Relaxed crystal structures

CuC2N3 (Cmcm), relaxed in optB86b-vdW:
{"group": "Cmcm", "cell": {"a": 3.436, "b": 5.903, "c": 15.824}, "sites": [["Cu", "4a", 0, 0, 0], ["C", "8f", 0, 0.1686, 0.1771], ["N", "4c", 0, 0.2662, 0.25], ["N", "8f", 0, 0.1065, 0.1065]]}

AgC2N3 (Cmcm), relaxed in optB86b-vdW:
{"group": "Cmcm", "cell": {"a": 3.438, "b": 5.942, "c": 16.505}, "sites": [["Ag", "4a", 0, 0, 0], ["C", "8f", 0, 0.1975, 0.1802], ["N", "4c", 0, 0.2958, 0.25], ["N", "8f", 0, 0.1329, 0.113]]}

TlC2N3 (Cmcm), relaxed in optB86b-vdW:
{"group": "Cmcm", "cell": {"a": 4.968, "b": 5.157, "c": 15.713}, "sites": [["Tl", "4a", 0, 0, 0], ["C", "8f", 0, 0.4334, 0.1764], ["N", "4c", 0, 0.3219, 0.25], ["N", "8f", 0, 0.5069, 0.1049]]}

GaC2N3 (Cmcm), relaxed in optB86b-vdW:
{"group": "Cmcm", "cell": {"a": 4.146, "b": 5.601, "c": 15.516}, "sites": [["Ga", "4a", 0, 0, 0], ["C", "8f", 0, 0.4856, 0.1755], ["N", "4c", 0, 0.5878, 0.25], ["N", "8f", 0, 0.4185, 0.1029]]}

HgC2N3 (P-1), relaxed in optB86b-vdW:
{"group": "P-1", "cell": {"a": 3.734, "b": 6.504, "c": 8.091, "alpha": 80.43, "beta": 80.93, "gamma": 79.16}, "sites": [["Hg", "2i", 0.9844, 0.8976, 0.1494], ["N", "2i", 0.9719, 0.7916, 0.4177], ["C", "2i", 0.783, 0.7558, 0.5472], ["N", "2i", 0.5999, 0.7345, 0.6957], ["C", "2i", 0.4835, 0.5609, 0.7697], ["N", "2i", 0.3704, 0.4118, 0.8482]]}

InC2N3 (Pm), relaxed in optB86b-vdW:
{"group": "Pm", "cell": {"a": 3.487, "b": 7.855, "c": 3.633, "beta": 90.62}, "sites": [["In", "1a", 0.13, 0, 0.96], ["N", "2c", 0.4638, 0.2083, 0.4726], ["C", "2c", 0.5612, 0.3523, 0.4444], ["N", "1b", 0.7157, 0.5, 0.3998]]}

Mg2C2AsN3 (C2), relaxed in optB86b-vdW:
{"group": "C2", "cell": {"a": 7.055, "b": 4.092, "c": 10.885, "beta": 95.69}, "sites": [["As", "2a", 0, 0, 0], ["Mg", "4c", 0.85, 0.497, 0.1091], ["N", "4c", 0.8955, 0.5523, 0.2952], ["C", "4c", 0.947, 0.6436, 0.3956], ["N", "2b", 0, 0.7788, 0.5]]}

Ca2C2AsN3 (C2), relaxed in optB86b-vdW:
{"group": "C2", "cell": {"a": 7.105, "b": 4.118, "c": 10.986, "beta": 102.42}, "sites": [["As", "2a", 0, 0, 0], ["Ca", "4c", 0.7136, 0.0047, 0.1431], ["N", "4c", 0.9308, 0.463, 0.2871], ["C", "4c", 0.9649, 0.5546, 0.3922], ["N", "2b", 0, 0.6946, 0.5]]}

AlC2N3 (Ama2), relaxed in rev-vdW-DF2:
{"group": "Ama2", "cell": {"a": 16.943, "b": 5.345, "c": 3.079}, "sites": [["Al", "4a", 0, 0, 0], ["N", "8c", 0.1138, 0.0077, 0.0349], ["C", "8c", 0.1809, 0.0349, 0.1195], ["N", "4b", 0.25, 0.0825, 0.2689]]}

ZnC2N3 (P-1), relaxed in optB86b-vdW:
{"group": "P-1", "cell": {"a": 3.441, "b": 6.656, "c": 7.722, "alpha": 77.2, "beta": 81.42, "gamma": 80.85}, "sites": [["Zn", "2i", -0.0828, 0.8696, 0.1207], ["N", "2i", -0.1033, 0.8229, 0.39], ["C", "2i", 0.7526, 0.7634, 0.5369], ["N", "2i", 0.6057, 0.7136, 0.7025], ["C", "2i", 0.4918, 0.5362, 0.7759], ["N", "2i", 0.3893, 0.377, 0.8567]]}

InC2N3 (P-1), relaxed in optB86b-vdW:
{"group": "P-1", "cell": {"a": 3.556, "b": 5.737, "c": 9.819, "alpha": 95.63, "beta": 72.32, "gamma": 89.82}, "sites": [["In", "2i", 0.1319, 0.8008, 0.1408], ["N", "2i", 0.9303, 0.7305, 0.4003], ["C", "2i", 0.7406, 0.743, 0.5222], ["N", "2i", 0.5251, 0.7787, 0.6559], ["C", "2i", 0.4561, 0.6362, 0.7522], ["N", "2i", 0.3639, 0.5291, 0.8549]]}
